Relaxed structures: Fm-3m Cu(111) on Fm-3m PbS(100)

10 cells of Cu(111) on 3 of PbS(100), with [1-21] along [011]; the film is strained by −0.1% and −3.9% in the plane and +1.4% along its normal. The learned potential PET-MAD placed the film on the substrate, for up to three pairs of terminations. DFT then relaxed up to 6 Å on each side of the interface, with the rest of the substrate held and the rest of the film rigid, and the same atoms of each slab alone.

The interface (Cu60Pb24S24), relaxed in r2SCAN+rVV10:
108
Lattice="4.2033 0 0 0 12.6099 0 0 0 48" pbc="T T F"
S 0.006 0.008 7.24
Pb 2.106 2.104 7.194
S 0.006 4.211 7.24
Pb 2.106 6.307 7.194
S 0.006 8.414 7.24
Pb 2.106 10.511 7.194
S 2.107 2.099 9.971
Pb 0.003 4.201 10.015
S 2.107 6.302 9.971
Pb 0.003 8.404 10.015
S 2.107 10.505 9.971
Pb 0.003 12.607 10.015
S 0 0 13.124
Pb 2.102 2.102 13.124
S 0 4.203 13.124
Pb 2.102 6.305 13.124
S 0 8.407 13.124
Pb 2.102 10.508 13.124
Pb 0 0 16.096
S 2.102 2.102 16.096
Pb 0 4.203 16.096
S 2.102 6.305 16.096
Pb 0 8.407 16.096
S 2.102 10.508 16.096
S 0 0 19.069
Pb 2.102 2.102 19.069
S 0 4.203 19.069
Pb 2.102 6.305 19.069
S 0 8.407 19.069
Pb 2.102 10.508 19.069
Pb 0 0 22.041
S 2.102 2.102 22.041
Pb 0 4.203 22.041
S 2.102 6.305 22.041
Pb 0 8.407 22.041
S 2.102 10.508 22.041
S 0.003 4.211 24.922
Pb 2.107 6.301 24.949
S 0.003 8.395 24.922
Pb 2.1 2.096 24.978
Pb 2.1 10.508 24.978
S 0.002 12.608 24.955
S 2.088 2.092 27.983
Pb 0.021 4.15 28.007
Pb 0.021 8.445 28.007
S 2.088 10.502 27.984
Pb 0.033 12.603 27.997
S 2.134 6.297 28.402
Cu 1.646 2.485 30.32
Cu 1.646 10.105 30.32
Cu 1.622 5.022 30.446
Cu 1.622 7.567 30.446
Cu 3.703 6.295 30.524
Cu 3.727 1.24 30.598
Cu 3.727 11.349 30.598
Cu 1.625 12.6 30.581
Cu 3.732 3.751 30.654
Cu 3.732 8.838 30.654
Cu 1.055 3.77 32.543
Cu 1.055 8.819 32.543
Cu 1.026 1.275 32.586
Cu 3.107 2.503 32.633
Cu 3.111 5.049 32.618
Cu 1.014 6.295 32.556
Cu 3.111 7.54 32.618
Cu 3.107 10.086 32.633
Cu 1.026 11.314 32.586
Cu 3.107 12.6 32.641
Cu 0.397 5.031 34.649
Cu 0.397 7.558 34.649
Cu 2.494 1.252 34.697
Cu 0.397 2.522 34.655
Cu 2.495 3.777 34.683
Cu 2.49 6.295 34.689
Cu 2.495 8.812 34.683
Cu 0.397 10.067 34.655
Cu 2.494 11.337 34.697
Cu 0.398 12.6 34.657
Cu 3.943 1.25 36.755
Cu 1.841 2.511 36.755
Cu 3.943 3.772 36.755
Cu 1.841 5.033 36.755
Cu 3.943 6.294 36.755
Cu 1.841 7.555 36.755
Cu 3.943 8.816 36.755
Cu 1.841 10.077 36.755
Cu 3.943 11.338 36.755
Cu 1.841 12.599 36.755
Cu 1.164 1.245 38.808
Cu 3.266 2.506 38.808
Cu 1.164 3.767 38.808
Cu 3.266 5.028 38.808
Cu 1.164 6.289 38.808
Cu 3.266 7.55 38.808
Cu 1.164 8.811 38.808
Cu 3.266 10.072 38.808
Cu 1.164 11.333 38.808
Cu 3.266 12.594 38.808
Cu 2.594 1.245 40.863
Cu 0.492 2.506 40.863
Cu 2.594 3.767 40.863
Cu 0.492 5.028 40.863
Cu 2.594 6.289 40.863
Cu 0.492 7.55 40.863
Cu 2.594 8.811 40.863
Cu 0.492 10.072 40.863
Cu 2.594 11.333 40.863
Cu 0.492 12.594 40.863

The strained slab of Fm-3m Cu(111) alone (Cu60), relaxed in r2SCAN+rVV10:
60
Lattice="4.2033 0 0 0 12.6099 0 0 0 24" pbc="T T F"
Cu 3.741 1.251 6.801
Cu 1.64 2.512 6.8
Cu 3.741 3.773 6.8
Cu 1.64 5.034 6.8
Cu 3.742 6.295 6.8
Cu 1.64 7.556 6.8
Cu 3.742 8.817 6.8
Cu 1.64 10.078 6.8
Cu 3.741 11.339 6.801
Cu 1.64 12.6 6.8
Cu 1.002 1.251 8.868
Cu 3.103 2.512 8.868
Cu 1.001 3.773 8.868
Cu 3.103 5.034 8.868
Cu 1.001 6.295 8.868
Cu 3.103 7.556 8.868
Cu 1.001 8.817 8.868
Cu 3.103 10.078 8.868
Cu 1.001 11.339 8.868
Cu 3.103 12.6 8.869
Cu 2.481 1.251 10.944
Cu 0.379 2.512 10.944
Cu 2.481 3.773 10.944
Cu 0.379 5.034 10.944
Cu 2.481 6.295 10.944
Cu 0.379 7.556 10.944
Cu 2.481 8.817 10.944
Cu 0.379 10.078 10.944
Cu 2.481 11.339 10.944
Cu 0.38 12.6 10.944
Cu 3.923 1.251 13.03
Cu 1.821 2.512 13.03
Cu 3.923 3.773 13.03
Cu 1.821 5.034 13.03
Cu 3.923 6.295 13.03
Cu 1.821 7.556 13.03
Cu 3.923 8.817 13.03
Cu 1.821 10.078 13.03
Cu 3.923 11.339 13.03
Cu 1.821 12.6 13.03
Cu 1.145 1.246 15.083
Cu 3.247 2.507 15.083
Cu 1.145 3.768 15.083
Cu 3.247 5.029 15.083
Cu 1.145 6.29 15.083
Cu 3.247 7.551 15.083
Cu 1.145 8.812 15.083
Cu 3.247 10.072 15.083
Cu 1.145 11.334 15.083
Cu 3.247 12.595 15.083
Cu 2.575 1.246 17.139
Cu 0.473 2.507 17.139
Cu 2.575 3.768 17.139
Cu 0.473 5.029 17.139
Cu 2.575 6.29 17.139
Cu 0.473 7.551 17.139
Cu 2.575 8.812 17.139
Cu 0.473 10.072 17.139
Cu 2.575 11.334 17.139
Cu 0.473 12.595 17.139
